Relaxed crystal structures

Ca8VMo7O32 (P-4), relaxed in r2SCAN+U:
{"group": "P-4", "cell": {"a": 7.374, "c": 11.4}, "sites": [["V", "1a", 0, 0, 0], ["Mo", "1c", 0.5, 0.5, 0], ["Mo", "2g", 0, 0.5, 0.4993], ["Mo", "4h", 0.2511, 0.7517, 0.251], ["Ca", "1b", 0, 0, 0.5], ["Ca", "1d", 0.5, 0.5, 0.5], ["Ca", "2g", 0, 0.5, -0.0016], ["Ca", "4h", 0.2499, 0.7526, 0.7509], ["O", "4h", 0.0451, 0.1921, 0.0809], ["O", "4h", 0.5475, 0.6962, 0.0851], ["O", "4h", 0.0454, 0.6969, 0.5842], ["O", "4h", 0.1968, 0.4547, 0.4143], ["O", "4h", 0.3005, 0.9489, 0.1688], ["O", "4h", 0.2029, 0.5571, 0.1637], ["O", "4h", 0.4481, 0.7029, 0.3351], ["O", "4h", 0.053, 0.7966, 0.335]]}

Ca8Mo7O28(AsO4) (P-4), relaxed in r2SCAN+U:
{"group": "P-4", "cell": {"a": 7.368, "c": 11.391}, "sites": [["As", "1a", 0, 0, 0], ["Mo", "1c", 0.5, 0.5, 0], ["Mo", "2g", 0, 0.5, 0.4992], ["Mo", "4h", 0.2507, 0.7503, 0.2497], ["Ca", "1b", 0, 0, 0.5], ["Ca", "1d", 0.5, 0.5, 0.5], ["Ca", "2g", 0, 0.5, -0.0015], ["Ca", "4h", 0.2479, 0.7529, 0.7516], ["O", "4h", 0.0406, 0.1906, 0.0802], ["O", "4h", 0.5458, 0.6965, 0.0854], ["O", "4h", 0.0463, 0.697, 0.5839], ["O", "4h", 0.1969, 0.4537, 0.4143], ["O", "4h", 0.3018, 0.9486, 0.1686], ["O", "4h", 0.2034, 0.5535, 0.1636], ["O", "4h", 0.4471, 0.7028, 0.3346], ["O", "4h", 0.0535, 0.7961, 0.3344]]}

Ca8Mo7O28(BO3) (P1), relaxed in r2SCAN+U:
{"group": "P1", "cell": {"a": 7.414, "b": 7.326, "c": 11.358, "alpha": 91.27, "beta": 89.43, "gamma": 90.97}, "sites": [["B", "1a", 0.0655, 0.9509, 0.0325], ["O", "1a", 0.0519, 0.1337, 0.0686], ["O", "1a", 0.9749, 0.8106, 0.0824], ["O", "1a", 0.1909, 0.9375, 0.9428], ["Mo", "1a", 0.4992, 0.4929, -0.0017], ["Mo", "1a", -0.003, 0.5047, 0.4957], ["Mo", "1a", 0.4993, 0.0013, 0.4991], ["Mo", "1a", 0.2531, 0.7408, 0.2549], ["Mo", "1a", 0.7491, 0.2479, 0.2483], ["Mo", "1a", 0.755, 0.758, 0.7472], ["Mo", "1a", 0.2442, 0.2572, 0.7566], ["Ca", "1a", -0.0001, 0.0039, 0.5004], ["Ca", "1a", 0.4965, 0.5011, 0.499], ["Ca", "1a", 0.0006, 0.5126, -0.0016], ["Ca", "1a", 0.4803, -0.0051, 0.0083], ["Ca", "1a", 0.2484, 0.7627, 0.7573], ["Ca", "1a", 0.7452, 0.2688, 0.7408], ["Ca", "1a", 0.7652, 0.7562, 0.2405], ["Ca", "1a", 0.2475, 0.242, 0.2483], ["O", "1a", 0.5481, 0.6899, 0.0855], ["O", "1a", 0.452, 0.2987, 0.0846], ["O", "1a", 0.6978, 0.45, 0.9139], ["O", "1a", 0.3068, 0.5432, 0.9122], ["O", "1a", 0.0396, 0.7021, 0.586], ["O", "1a", 0.9497, 0.3086, 0.5803], ["O", "1a", 0.6972, 0.9542, 0.4146], ["O", "1a", 0.3007, 0.0449, 0.4193], ["O", "1a", 0.1964, 0.4538, 0.414], ["O", "1a", 0.8024, 0.5418, 0.4103], ["O", "1a", 0.4566, 0.8106, 0.5901], ["O", "1a", 0.5468, 0.2026, 0.5835], ["O", "1a", 0.3128, 0.9414, 0.1793], ["O", "1a", 0.6992, 0.0529, 0.1606], ["O", "1a", 0.9465, 0.7058, 0.8287], ["O", "1a", 0.0398, 0.2979, 0.8346], ["O", "1a", 0.2076, 0.5428, 0.1652], ["O", "1a", 0.8048, 0.4397, 0.1608], ["O", "1a", 0.5724, 0.815, 0.8428], ["O", "1a", 0.4405, 0.204, 0.8396], ["O", "1a", 0.448, 0.6993, 0.339], ["O", "1a", 0.5509, 0.2929, 0.3333], ["O", "1a", 0.6961, 0.5592, 0.6617], ["O", "1a", 0.2934, 0.451, 0.6698], ["O", "1a", 0.0554, 0.787, 0.3402], ["O", "1a", 0.9473, 0.1972, 0.3282], ["O", "1a", 0.8038, 0.9638, 0.672], ["O", "1a", 0.2001, 0.0582, 0.6697]]}

Ba6Mo5O20(BO3) (P-1), relaxed in r2SCAN+U:
{"group": "P-1", "cell": {"a": 7.938, "b": 7.809, "c": 19.565, "alpha": 90.95, "beta": 101.2, "gamma": 91.42}, "sites": [["B", "2i", 0.2333, 0.0646, 0.1005], ["O", "2i", 0.2441, 0.2338, 0.1233], ["O", "2i", 0.1514, 0.9412, 0.1305], ["O", "2i", 0.3143, 0.0323, 0.046], ["Mo", "2i", 0.6736, 0.6071, 0.0818], ["Mo", "2i", 0.5122, 0.8576, 0.2518], ["Mo", "2i", -0.0037, 0.3628, 0.2485], ["Mo", "2i", 0.3338, 0.6206, 0.4143], ["Mo", "2i", 0.8351, 0.1198, 0.4161], ["Ba", "2i", 0.183, 0.609, 0.0883], ["Ba", "2i", 0.6564, 0.103, 0.0808], ["Ba", "2i", 0.0148, 0.8753, 0.2457], ["Ba", "2i", 0.4962, 0.3502, 0.2479], ["Ba", "2i", 0.3352, 0.1216, 0.4169], ["Ba", "2i", 0.8356, 0.6195, 0.416], ["O", "2i", 0.7572, 0.7859, 0.135], ["O", "2i", 0.6241, 0.4319, 0.1313], ["O", "2i", 0.8349, 0.543, 0.0355], ["O", "2i", 0.4818, 0.6757, 0.028], ["O", "2i", 0.4274, 0.6741, 0.2005], ["O", "2i", 0.5466, 0.0326, 0.1997], ["O", "2i", 0.3616, 0.919, 0.303], ["O", "2i", 0.7138, 0.8078, 0.3024], ["O", "2i", 0.9025, 0.1878, 0.1953], ["O", "2i", 0.0369, 0.5388, 0.1971], ["O", "2i", 0.8473, 0.4225, 0.3005], ["O", "2i", 0.196, 0.2971, 0.2972], ["O", "2i", 0.4182, 0.802, 0.4665], ["O", "2i", 0.2992, 0.4457, 0.4668], ["O", "2i", 0.4844, 0.5574, 0.3633], ["O", "2i", 0.134, 0.6732, 0.3623], ["O", "2i", 0.917, 0.3014, 0.4685], ["O", "2i", 0.8024, 0.9436, 0.4683], ["O", "2i", 0.9869, 0.0626, 0.3649], ["O", "2i", 0.6343, 0.1734, 0.365]]}

Ba6Mo5O20(BO3) (P-1), relaxed in r2SCANh:
{"group": "P-1", "cell": {"a": 7.915, "b": 7.811, "c": 19.526, "alpha": 90.88, "beta": 101.19, "gamma": 91.38}, "sites": [["B", "2i", 0.229, 0.0553, 0.0992], ["O", "2i", 0.2405, 0.2279, 0.1202], ["O", "2i", 0.1441, 0.9391, 0.1307], ["O", "2i", 0.3136, 0.0249, 0.046], ["Mo", "2i", 0.6725, 0.6054, 0.0815], ["Mo", "2i", 0.5105, 0.8581, 0.252], ["Mo", "2i", -0.0031, 0.363, 0.2482], ["Mo", "2i", 0.334, 0.6207, 0.4144], ["Mo", "2i", 0.8349, 0.1202, 0.416], ["Ba", "2i", 0.1809, 0.6199, 0.0868], ["Ba", "2i", 0.6542, 0.1008, 0.0807], ["Ba", "2i", 0.0131, 0.8746, 0.2454], ["Ba", "2i", 0.4983, 0.3528, 0.2482], ["Ba", "2i", 0.3349, 0.1218, 0.4168], ["Ba", "2i", 0.8358, 0.62, 0.416], ["O", "2i", 0.7551, 0.7826, 0.135], ["O", "2i", 0.6215, 0.4309, 0.1307], ["O", "2i", 0.8341, 0.5425, 0.0355], ["O", "2i", 0.4823, 0.6748, 0.0274], ["O", "2i", 0.4256, 0.6761, 0.2005], ["O", "2i", 0.5438, 0.0332, 0.2001], ["O", "2i", 0.3609, 0.9182, 0.3034], ["O", "2i", 0.7118, 0.8078, 0.3022], ["O", "2i", 0.9021, 0.1893, 0.1954], ["O", "2i", 0.0389, 0.5368, 0.1965], ["O", "2i", 0.8487, 0.4245, 0.3], ["O", "2i", 0.1963, 0.2964, 0.2964], ["O", "2i", 0.4184, 0.8011, 0.4665], ["O", "2i", 0.2989, 0.4466, 0.4667], ["O", "2i", 0.4842, 0.5572, 0.3635], ["O", "2i", 0.1347, 0.6732, 0.3626], ["O", "2i", 0.9174, 0.3006, 0.4682], ["O", "2i", 0.8017, 0.9448, 0.468], ["O", "2i", 0.986, 0.0627, 0.3649], ["O", "2i", 0.6347, 0.1745, 0.3649]]}

Cs8NbMo3O16 (P-1), relaxed in r2SCAN+U:
{"group": "P-1", "cell": {"a": 8.543, "b": 13.202, "c": 11.64, "alpha": 90.3, "beta": 89.66, "gamma": 91.45}, "sites": [["Nb", "2i", 0.1896, 0.0995, 0.4335], ["O", "2i", -0.0331, 0.0427, 0.4665], ["O", "2i", 0.2988, 0.1312, 0.5629], ["O", "2i", 0.2995, 0.0075, 0.3526], ["O", "2i", 0.1816, 0.2128, 0.3474], ["Mo", "2i", 0.2382, 0.6241, 0.4169], ["O", "2i", 0.0312, 0.6239, 0.4182], ["O", "2i", 0.3114, 0.6395, 0.5586], ["O", "2i", 0.3024, 0.5077, 0.3595], ["O", "2i", 0.3088, 0.7267, 0.3326], ["Mo", "2i", 0.7297, 0.1224, 0.0885], ["O", "2i", 0.5246, 0.1094, 0.1056], ["O", "2i", 0.7823, 0.1292, 0.9409], ["O", "2i", 0.8206, 0.016, 0.1488], ["O", "2i", 0.7957, 0.2352, 0.1575], ["Mo", "2i", 0.7133, 0.6226, 0.0736], ["O", "2i", 0.5138, 0.6451, 0.0487], ["O", "2i", 0.8104, 0.6077, 0.9394], ["O", "2i", 0.7378, 0.5124, 0.1573], ["O", "2i", 0.797, 0.7289, 0.1461], ["Cs", "2i", 0.6308, 0.1223, 0.426], ["Cs", "2i", 0.6854, 0.6343, 0.4177], ["Cs", "2i", 0.1774, 0.1203, 0.0976], ["Cs", "2i", 0.1717, 0.6301, 0.0689], ["Cs", "2i", 0.9827, 0.1407, 0.7242], ["Cs", "2i", 1.0101, 0.609, 0.7083], ["Cs", "2i", 0.4822, 0.1239, 0.7978], ["Cs", "2i", 0.5146, 0.6446, 0.7799]]}

Ba6Mo5O20(BO3) (P-1), no spin, relaxed in r2SCAN+U:
{"group": "P-1", "cell": {"a": 7.92, "b": 7.811, "c": 20.278, "alpha": 85.56, "beta": 106.18, "gamma": 90.51}, "sites": [["B", "2i", -0.0031, 0.1397, 0.0715], ["O", "2i", 0.0012, 0.3136, 0.0691], ["O", "2i", -0.0522, 1.0242, 0.1149], ["O", "2i", 0.0428, 0.0803, 0.0115], ["Mo", "2i", 0.5488, 0.6932, 0.0939], ["Mo", "2i", 0.442, 0.9199, 0.2436], ["Mo", "2i", -0.0578, 0.4149, 0.2588], ["Mo", "2i", 0.3174, 0.6362, 0.4169], ["Mo", "2i", 0.8167, 0.1445, 0.4174], ["Ba", "2i", 0.043, 0.6597, 0.0777], ["Ba", "2i", 0.6303, 0.1986, 0.0916], ["Ba", "2i", -0.0469, 0.9148, 0.2447], ["Ba", "2i", 0.4472, 0.4128, 0.2547], ["Ba", "2i", 0.3161, 0.133, 0.4162], ["Ba", "2i", 0.815, 0.6512, 0.4174], ["O", "2i", 0.6453, 0.8562, 0.1478], ["O", "2i", 0.5268, 0.4903, 0.1375], ["O", "2i", 0.6716, 0.6592, 0.0358], ["O", "2i", 0.3442, 0.7715, 0.0404], ["O", "2i", 0.3338, 0.7481, 0.1956], ["O", "2i", 0.4526, 0.112, 0.1924], ["O", "2i", 0.3092, 0.9729, 0.2967], ["O", "2i", 0.6542, 0.8546, 0.2954], ["O", "2i", 0.8385, 0.2419, 0.2139], ["O", "2i", -0.0472, 0.589, 0.1989], ["O", "2i", 0.805, 0.4738, 0.3091], ["O", "2i", 0.1614, 0.3539, 0.3047], ["O", "2i", 0.4113, 0.8051, 0.4683], ["O", "2i", 0.2948, 0.4476, 0.4678], ["O", "2i", 0.4591, 0.5896, 0.3666], ["O", "2i", 0.1065, 0.7054, 0.3648], ["O", "2i", 0.9092, 0.3149, 0.4679], ["O", "2i", 0.7977, 0.9576, 0.4701], ["O", "2i", 0.9545, 0.0939, 0.3661], ["O", "2i", 0.6021, 0.2063, 0.3669]]}

Ba6Mo5O20(AsO4) (P-1), relaxed in r2SCAN+U:
{"group": "P-1", "cell": {"a": 7.928, "b": 12.51, "c": 12.754, "alpha": 89.75, "beta": 89.74, "gamma": 71.73}, "sites": [["As", "2i", 0.7317, 0.7644, 0.1283], ["O", "2i", 0.7679, 0.6416, 0.197], ["O", "2i", 0.9284, 0.711, 0.0576], ["O", "2i", 0.7433, 0.8733, 0.1993], ["O", "2i", 0.5503, 0.7912, 0.0545], ["Mo", "2i", 0.0831, 0.0862, 0.126], ["O", "2i", 0.0868, 0.9678, 0.2036], ["O", "2i", 0.0817, 0.2055, 0.2011], ["O", "2i", 0.2762, 0.0489, 0.0471], ["O", "2i", 0.8899, 0.1252, 0.0465], ["Mo", "2i", 0.4185, 0.4196, 0.1255], ["O", "2i", 0.4217, 0.3015, 0.2033], ["O", "2i", 0.4239, 0.5362, 0.2028], ["O", "2i", 0.6115, 0.3804, 0.0457], ["O", "2i", 0.2187, 0.461, 0.0524], ["Mo", "2i", 0.4166, 0.9175, 0.3747], ["O", "2i", 0.4238, 0.7985, 0.2975], ["O", "2i", 0.4116, 0.0367, 0.2975], ["O", "2i", 0.6103, 0.881, 0.4533], ["O", "2i", 0.2208, 0.9528, 0.4518], ["Mo", "2i", 0.7516, 0.2514, 0.374], ["O", "2i", 0.7556, 0.1345, 0.295], ["O", "2i", 0.7503, 0.3706, 0.2977], ["O", "2i", 0.946, 0.2132, 0.4518], ["O", "2i", 0.5558, 0.2874, 0.4516], ["Mo", "2i", 0.0869, 0.5844, 0.3763], ["O", "2i", 0.0881, 0.4688, 0.2962], ["O", "2i", 0.0909, 0.7034, 0.3024], ["O", "2i", 0.2823, 0.5435, 0.4537], ["O", "2i", 0.8898, 0.6213, 0.4529], ["Ba", "2i", 0.5811, 0.0857, 0.1223], ["Ba", "2i", 0.9164, 0.4214, 0.124], ["Ba", "2i", 0.2507, 0.7509, 0.1276], ["Ba", "2i", 0.2507, 0.2514, 0.3746], ["Ba", "2i", 0.5856, 0.5857, 0.3755], ["Ba", "2i", 0.9132, 0.9172, 0.3736]]}

Ba6VMo5O24 (P-1), relaxed in r2SCAN+U:
{"group": "P-1", "cell": {"a": 7.935, "b": 12.497, "c": 12.778, "alpha": 89.74, "beta": 89.89, "gamma": 71.71}, "sites": [["V", "2i", 0.7368, 0.7604, 0.1274], ["O", "2i", 0.7591, 0.6409, 0.1987], ["O", "2i", 0.9372, 0.7137, 0.0492], ["O", "2i", 0.7462, 0.8707, 0.1998], ["O", "2i", 0.5501, 0.7946, 0.0553], ["Mo", "2i", 0.0805, 0.0864, 0.1261], ["O", "2i", 0.0846, 0.9671, 0.2025], ["O", "2i", 0.0773, 0.205, 0.2026], ["O", "2i", 0.2735, 0.0505, 0.0475], ["O", "2i", 0.8874, 0.1251, 0.0466], ["Mo", "2i", 0.4141, 0.4191, 0.1254], ["O", "2i", 0.4181, 0.2999, 0.2018], ["O", "2i", 0.4203, 0.5348, 0.2033], ["O", "2i", 0.6061, 0.3808, 0.0453], ["O", "2i", 0.2137, 0.4615, 0.0523], ["Mo", "2i", 0.4151, 0.9181, 0.376], ["O", "2i", 0.4191, 0.7994, 0.2996], ["O", "2i", 0.411, 0.036, 0.297], ["O", "2i", 0.6103, 0.8812, 0.4534], ["O", "2i", 0.2195, 0.9549, 0.4529], ["Mo", "2i", 0.75, 0.2505, 0.3744], ["O", "2i", 0.7538, 0.1335, 0.2955], ["O", "2i", 0.7462, 0.3701, 0.2982], ["O", "2i", 0.9449, 0.213, 0.4518], ["O", "2i", 0.5551, 0.2859, 0.4521], ["Mo", "2i", 0.0864, 0.5841, 0.376], ["O", "2i", 0.0862, 0.468, 0.2967], ["O", "2i", 0.0898, 0.7025, 0.3009], ["O", "2i", 0.2818, 0.5435, 0.4532], ["O", "2i", 0.8902, 0.622, 0.4527], ["Ba", "2i", 0.5819, 0.083, 0.1229], ["Ba", "2i", 0.9104, 0.4219, 0.1264], ["Ba", "2i", 0.2541, 0.7506, 0.1271], ["Ba", "2i", 0.2495, 0.2509, 0.3747], ["Ba", "2i", 0.5855, 0.5858, 0.3753], ["Ba", "2i", 0.9146, 0.9163, 0.3738]]}

Ca6VMo5O24 (P-1), relaxed in r2SCAN+U:
{"group": "P-1", "cell": {"a": 7.391, "b": 11.623, "c": 11.396, "alpha": 89.64, "beta": 89.93, "gamma": 71.63}, "sites": [["V", "2i", 0.734, 0.7593, 0.1266], ["O", "2i", 0.772, 0.6295, 0.2058], ["O", "2i", 0.9592, 0.7171, 0.044], ["O", "2i", 0.7265, 0.8823, 0.2073], ["O", "2i", 0.5337, 0.7846, 0.0453], ["Mo", "2i", 0.0816, 0.0856, 0.1281], ["O", "2i", 0.1023, 0.952, 0.2103], ["O", "2i", 0.0622, 0.2192, 0.209], ["O", "2i", 0.2881, 0.0576, 0.0394], ["O", "2i", 0.8748, 0.1187, 0.0385], ["Mo", "2i", 0.4154, 0.4185, 0.1241], ["O", "2i", 0.4361, 0.286, 0.2084], ["O", "2i", 0.4009, 0.548, 0.2102], ["O", "2i", 0.6268, 0.3872, 0.0388], ["O", "2i", 0.1989, 0.4524, 0.0435], ["Mo", "2i", 0.4149, 0.9177, 0.3766], ["O", "2i", 0.4341, 0.7855, 0.2944], ["O", "2i", 0.392, 0.049, 0.2888], ["O", "2i", 0.6275, 0.8875, 0.4607], ["O", "2i", 0.2034, 0.9475, 0.4612], ["Mo", "2i", 0.7509, 0.2507, 0.3734], ["O", "2i", 0.7731, 0.12, 0.2867], ["O", "2i", 0.7307, 0.3837, 0.2899], ["O", "2i", 0.9623, 0.22, 0.4581], ["O", "2i", 0.5389, 0.2797, 0.4574], ["Mo", "2i", 0.0841, 0.5853, 0.3767], ["O", "2i", 0.1015, 0.4554, 0.2901], ["O", "2i", 0.0721, 0.7168, 0.2945], ["O", "2i", 0.2969, 0.5519, 0.4611], ["O", "2i", 0.8707, 0.6155, 0.4602], ["Ca", "2i", 0.5823, 0.0834, 0.1236], ["Ca", "2i", 0.9129, 0.4233, 0.1267], ["Ca", "2i", 0.2553, 0.7495, 0.128], ["Ca", "2i", 0.2501, 0.2515, 0.3743], ["Ca", "2i", 0.5847, 0.5849, 0.3755], ["Ca", "2i", 0.9141, 0.9158, 0.3735]]}
